Relaxed surfaces of Zn3TeSe2 (Imm2)

Miller indices refer to the conventional cell with roughly a = 12.3 Å, b = 4.1 Å, c = 5.8 Å. A slab's termination, or an adsorbate's site, needn't be the most stable one. Unless it was free, the lattice is the bulk crystal's, which may come from another functional.

A (100) slab (6 Se, 3 Te and 9 Zn atoms), relaxed in r2SCAN+rVV10 with the first 6 atoms held:
18
Lattice="4.0995 0 0 0 5.7711 0 0 0 30.6193" pbc="T T F"
Se 2.05 4.249 13.274
Zn 0 5.619 13.353
Zn 2.05 2.733 15.194
Se 0 1.363 15.273
Zn 0 0.056 17.345
Te 2.05 4.233 17.345
Se 0 1.274 6.996
Zn 2.05 2.336 7.669
Zn 0 5.64 8.973
Se 2.05 4.253 9.126
Te 0 1.332 11.19
Zn 2.05 2.94 11.212
Se 0 1.332 19.454
Zn 2.05 2.715 19.461
Se 2.05 4.252 21.373
Zn 0 5.65 21.472
Zn 2.05 2.472 22.954
Te 0 1.191 23.743

A (100) slab (6 Se, 3 Te and 9 Zn atoms), relaxed in r2SCAN+rVV10:
18
Lattice="4.0995 0 0 0 5.7711 0 0 0 30.8507" pbc="T T F"
Se 2.05 4.176 7.051
Zn 0 5.27 7.625
Zn 2.05 3.027 9.19
Te 0 1.428 9.315
Se 2.05 4.294 11.327
Zn 0 5.672 11.457
Zn 2.05 2.796 13.262
Se 0 1.423 13.361
Zn 0 0.111 15.425
Te 2.05 4.287 15.425
Se 0 1.423 17.489
Zn 2.05 2.796 17.588
Zn 0 5.672 19.393
Se 2.05 4.294 19.523
Te 0 1.428 21.536
Zn 2.05 3.027 21.661
Zn 0 5.27 23.225
Se 2.05 4.176 23.8

A (312) slab (12 Se, 6 Te and 18 Zn atoms), relaxed in r2SCAN+rVV10 with the first 12 atoms held:
36
Lattice="7.0905 0 0 -0.0216 10.0264 0 0 0 24.682" pbc="T T F"
Zn 1.151 6.795 11.219
Te 3.59 2.584 11.311
Zn 6.065 3.453 11.323
Se 5.961 5.917 11.335
Se 1.185 9.26 11.31
Zn 3.513 10.017 11.418
Zn 7.078 0.118 13.264
Se 0.021 2.583 13.355
Te 2.405 5.934 13.356
Zn 4.88 6.803 13.367
Se 4.776 9.267 13.379
Zn 2.349 3.341 13.463
Te 5.883 5.922 6.949
Se 3.477 2.658 7.097
Se 1.121 9.367 7.131
Zn 3.195 0.379 7.708
Zn 0.967 7.061 7.73
Zn 5.604 3.507 7.76
Zn 2.37 3.456 9.114
Zn 0.18 0.096 9.235
Zn 4.787 6.594 9.237
Se 0.082 2.568 9.311
Se 2.402 5.921 9.279
Te 4.79 9.211 9.294
Se 3.642 2.543 15.392
Zn 5.953 3.426 15.407
Se 5.985 5.904 15.363
Te 1.215 9.288 15.406
Zn 3.73 0.066 15.479
Zn 1.225 6.682 15.587
Zn 2.185 3.659 16.936
Zn 4.448 6.979 16.865
Zn 6.703 0.33 17.064
Se 2.419 5.944 17.571
Se 4.638 9.259 17.562
Te 6.994 2.777 17.735

A (310) slab (20 Se, 10 Te and 30 Zn atoms), relaxed in r2SCAN+rVV10:
60
Lattice="5.7711 0 0 0 17.3852 0 0 0 28.894" pbc="T T F"
Te 1.555 4.593 8.416
Te 4.028 12.858 8.41
Zn 5.725 14.582 8.368
Zn 5.705 2.78 8.452
Se 4.088 1.221 8.634
Zn 5.641 8.679 8.602
Se 1.526 10.198 8.627
Se 4.076 7.067 8.679
Se 1.539 16.14 8.681
Zn 2.908 2.934 10.012
Zn 0.017 11.615 10.011
Zn 5.648 5.8 10.141
Zn 2.748 8.594 10.102
Zn 2.756 14.512 10.117
Zn 5.634 17.314 10.087
Se 1.342 13.045 11.529
Se 4.255 15.862 11.532
Te 1.356 1.503 11.558
Se 4.256 4.329 11.552
Se 1.343 7.195 11.563
Te 4.258 10.157 11.567
Zn 2.752 5.702 12.92
Zn 5.63 14.391 12.931
Zn 0.059 8.68 13.022
Zn 2.952 17.372 12.96
Zn 5.605 2.971 13.096
Zn 2.704 11.664 13.056
Se 1.361 4.335 14.436
Se 4.244 13.001 14.42
Te 1.349 15.939 14.43
Se 4.246 1.442 14.458
Te 4.235 7.224 14.464
Se 1.358 10.161 14.474
Zn 2.72 2.806 15.798
Zn 5.59 11.499 15.838
Zn 0.067 5.79 15.934
Zn 2.945 14.482 15.872
Zn 5.638 0.076 15.974
Zn 2.745 8.772 15.963
Se 1.371 1.449 17.342
Te 4.241 4.274 17.336
Te 1.373 13.006 17.327
Se 4.229 15.967 17.331
Se 1.37 7.301 17.362
Se 4.227 10.118 17.365
Zn 2.748 5.849 18.807
Zn 5.641 8.65 18.777
Zn 5.634 14.568 18.793
Zn 2.763 17.362 18.753
Zn 0.023 2.843 18.882
Zn 2.902 11.548 18.883
Se 4.425 7.023 20.213
Se 1.19 16.095 20.215
Se 1.203 4.556 20.26
Se 4.411 12.964 20.267
Zn 2.756 14.484 20.292
Zn 2.82 2.997 20.442
Te 4.441 1.184 20.478
Zn 2.84 8.581 20.526
Te 1.142 10.305 20.484
